Relaxed surfaces of BiW2SSe3Br2Cl (C2)

Miller indices refer to the conventional cell with roughly a = 6.6 Å, b = 11.5 Å, c = 14.3 Å, beta = 99.2°. A slab's termination, or an adsorbate's site, needn't be the most stable one. Unless it was free, the lattice is the bulk crystal's, which may come from another functional.

A (001) slab (2 Bi, 4 Br, 2 Cl, 2 S, 6 Se and 4 W atoms), relaxed in r2SCAN with the first 7 atoms held:
20
Lattice="6.643 0 0 -3.3182 5.755 0 0 0 25.2168" pbc="T T F"
S 0.529 4.938 10.551
Se -1.131 2.059 10.679
Se 2.195 2.063 10.678
Se -2.791 4.93 10.677
Br 1.079 0.628 14.294
Br 1.045 4.49 14.286
Cl 4.391 2.583 14.481
Se -1.133 2.06 7.371
Se 2.194 2.061 7.371
Se -2.79 4.932 7.371
S 0.53 4.937 7.495
W 0.531 1.099 9.025
W 3.852 1.059 9.024
W -1.094 3.997 9.024
W 2.154 3.999 9.024
Bi 5.491 0.665 16.067
Bi 2.18 2.58 16.067
Cl 3.28 0.656 17.646
Br -0.051 2.615 17.839
Br 3.319 4.507 17.841

A (113) slab (8 Bi, 16 Br, 8 Cl, 8 S, 24 Se and 16 W atoms), relaxed in r2SCAN with the first 27 atoms held:
80
Lattice="6.643 0 0 2.0937 23.9515 0 0 0 28.0318" pbc="T T F"
Br 5.462 20.359 11.865
S 2.79 13.688 12.097
Se 6.109 13.757 12.204
Br 5.564 1.55 12.519
Se 2.791 7.157 12.914
S 6.114 7.238 13.012
W 2.786 9.684 13.12
W 6.109 9.652 13.143
Cl 2.138 18.898 13.168
Bi 3.239 21.383 13.322
Br 2.28 0.024 13.638
Se 1.122 11.436 13.89
Se 4.449 11.434 13.893
Br 5.423 17.245 14.138
Bi 6.571 19.835 14.447
Se 1.131 4.834 14.601
Se 4.448 4.837 14.599
Cl 7.67 22.319 14.602
W 1.094 7.374 14.8
W 4.489 7.376 14.799
Br 2.144 15.704 15.25
S 6.114 9.033 15.481
Se 2.791 9.102 15.589
Br 4.34 20.847 15.903
Se 6.116 2.502 16.298
S 2.796 2.583 16.396
W 6.111 5.03 16.504
Se 2.785 17.149 6.816
Br 3.465 3.367 7.39
Bi 4.669 6.361 7.4
Cl 5.657 8.626 7.495
S 6.107 18.083 7.469
Se 4.46 13.995 7.771
Se 7.754 13.995 7.772
Br 2.284 7.141 8.008
W 4.731 16.369 8.167
W 7.483 16.369 8.17
Br 6.757 1.639 8.552
Se 6.11 11.741 9.549
Cl 3.509 0.303 9.569
S 2.788 11.842 9.642
W 2.786 14.247 9.742
W 6.106 14.258 9.749
Bi 4.468 2.707 9.831
Br 5.5 5.676 9.848
Se 4.429 16.081 10.532
Se 7.781 16.079 10.536
Br 2.233 22.116 10.714
Bi 1.162 0.813 11.123
Se 1.124 9.477 11.224
Se 4.448 9.475 11.224
Cl 2.218 3.337 11.28
W 1.162 12.016 11.423
W 4.414 12.013 11.424
W 2.789 5.007 16.517
Cl 5.518 13.978 16.532
Bi 6.57 16.495 16.67
Br 7.598 19.145 17.039
Se 1.128 6.786 17.268
Se 4.448 6.786 17.271
Se 4.435 0.164 17.881
Br 1.891 11.871 18.044
Bi 3.26 14.655 17.981
Se 1.131 0.18 18.053
W 1.174 2.772 18.168
W 4.41 2.776 18.172
Cl 4.235 17.068 18.185
S 2.785 4.43 18.853
Se 6.123 4.49 18.967
Br 7.637 15.768 19.248
Br 5.257 10.216 19.355
W 2.933 0.543 19.821
W 5.957 0.558 19.811
Cl 1.933 8.79 20.323
Bi 3.01 11.004 20.333
Br 4.287 13.996 20.401
Se 1.133 2.13 20.681
Se 4.435 2.291 20.75
S 8.163 22.809 21.076
Se 4.915 22.68 21.153

A (11-3) slab (6 Bi, 12 Br, 6 Cl, 6 S, 18 Se and 12 W atoms), relaxed in r2SCAN with the first 23 atoms held:
60
Lattice="6.643 0 0 2.1138 20.691 0 0 0 26.207" pbc="T T F"
Se 2.804 16.92 10.821
Cl 3.369 6.869 11.002
Cl 5.583 11.834 11.287
W 0.69 0.19 12.245
W 4.011 0.161 12.218
Se 4.015 2.696 12.315
S 0.696 2.603 12.404
Br 6.655 8.139 12.438
Bi 1.152 10.758 12.452
Br 2.253 13.394 12.482
Se 4.461 19.02 12.774
Se 7.787 19.022 12.776
Br 3.375 9.526 13.737
Bi 4.484 12.16 13.754
Br 5.612 14.786 13.764
W 2.318 2.254 14.163
W 5.714 2.252 14.161
Se 2.356 4.8 14.27
Se 5.672 4.796 14.269
S 0.696 0.525 14.64
Se 4.015 0.445 14.738
Cl 6.694 11.084 14.92
Cl 2.265 16.05 15.205
Se 4.445 16.351 7.001
Cl 2.089 7.191 7.384
Se 7.746 15.173 7.482
Se 2.773 19.314 8.334
Br 5.44 8.882 8.379
W 2.502 16.914 8.442
W 6.373 16.947 8.477
S 6.149 19.235 8.451
Br 3.195 3.603 8.616
Bi 4.218 6.006 8.715
Bi 0.939 7.897 9.728
Br 2.177 10.469 9.784
Br 6.59 5.17 9.963
W 4.495 18.787 10.229
W 7.759 18.819 10.267
Se 2.343 0.616 10.367
Se 5.676 0.658 10.374
S 6.124 17.03 10.74
W 0.693 4.341 16.124
W 4.015 4.336 16.134
S 4.019 6.81 16.226
Se 7.338 6.927 16.317
Br 5.65 17.749 16.271
Br 3.457 12.442 16.423
Bi 4.682 15.012 16.493
Se 2.34 2.505 16.682
Se 5.689 2.504 16.681
Bi 8.05 16.933 17.495
Br 2.38 19.349 17.654
Br 6.831 14.053 17.846
W 2.531 6.298 17.988
W 5.503 6.298 17.99
S 4.017 4.563 18.6
Se 0.696 4.661 18.698
Cl 3.526 15.73 18.823
Se 2.464 7.956 19.551
Se 5.577 7.955 19.553

A (023) slab (6 Bi, 12 Br, 6 Cl, 6 S, 18 Se and 12 W atoms), relaxed in r2SCAN with the first 25 atoms held:
60
Lattice="6.6464 0 0 0.889 22.2745 0 0 0 25.5634" pbc="T T F"
Br 1.083 7.311 10.759
Bi 6.646 9.943 10.899
Cl 5.536 12.426 10.919
Se 2.106 18.332 11.007
S 5.429 18.416 11.104
W 3.802 20.104 11.696
W 7.056 20.104 11.696
Se 2.873 0.375 11.752
Se 6.207 0.376 11.753
Cl 4.434 5.965 12.1
Bi 3.323 8.45 12.118
Br 2.236 11.077 12.272
Se 3.773 16.103 12.828
Se 7.085 16.102 12.827
Br 1.087 4.37 13.15
Br 5.563 9.553 13.506
W 2.106 17.891 13.503
W 5.429 17.927 13.474
S 5.429 20.346 13.469
Se 2.106 20.424 13.57
Br 4.406 2.855 14.397
Bi 3.323 5.487 14.536
Cl 2.213 7.97 14.556
Se 5.429 13.876 14.644
S 2.106 13.959 14.741
Se 2.776 3.859 6.677
Se 6.305 3.86 6.678
Se 4.54 0.517 7.324
S 1.217 0.413 7.413
W 2.704 2.106 8.133
W 6.377 2.106 8.132
Cl 0.942 10.602 8.509
Bi 6.388 13.311 8.621
Br 5.277 15.666 8.885
Se 3.781 20.515 9.199
Se 7.078 20.516 9.2
Br 2.064 14.107 9.392
Br 4.358 8.949 9.509
Se 4.541 2.628 9.842
W 1.217 0.034 9.861
W 4.54 0.037 9.874
S 1.217 2.509 9.921
W 3.739 15.733 15.318
W 7.125 15.703 15.353
Se 7.084 18.234 15.379
Se 3.775 18.266 15.372
Bi 6.691 3.675 15.908
Br 5.714 6.275 16.036
Cl 1.087 0.918 16.126
W 5.129 13.723 17.02
W 2.356 13.756 16.993
Br 2.34 4.821 17.163
S 2.131 16.039 17.156
Se 5.401 16.11 17.274
Br 5.328 21.749 17.469
Se 3.732 11.93 17.885
Cl 5.699 3.11 18.245
Bi 0.085 0.235 18.365
Se 7.072 13.074 18.427
Br 2.057 20.124 18.437
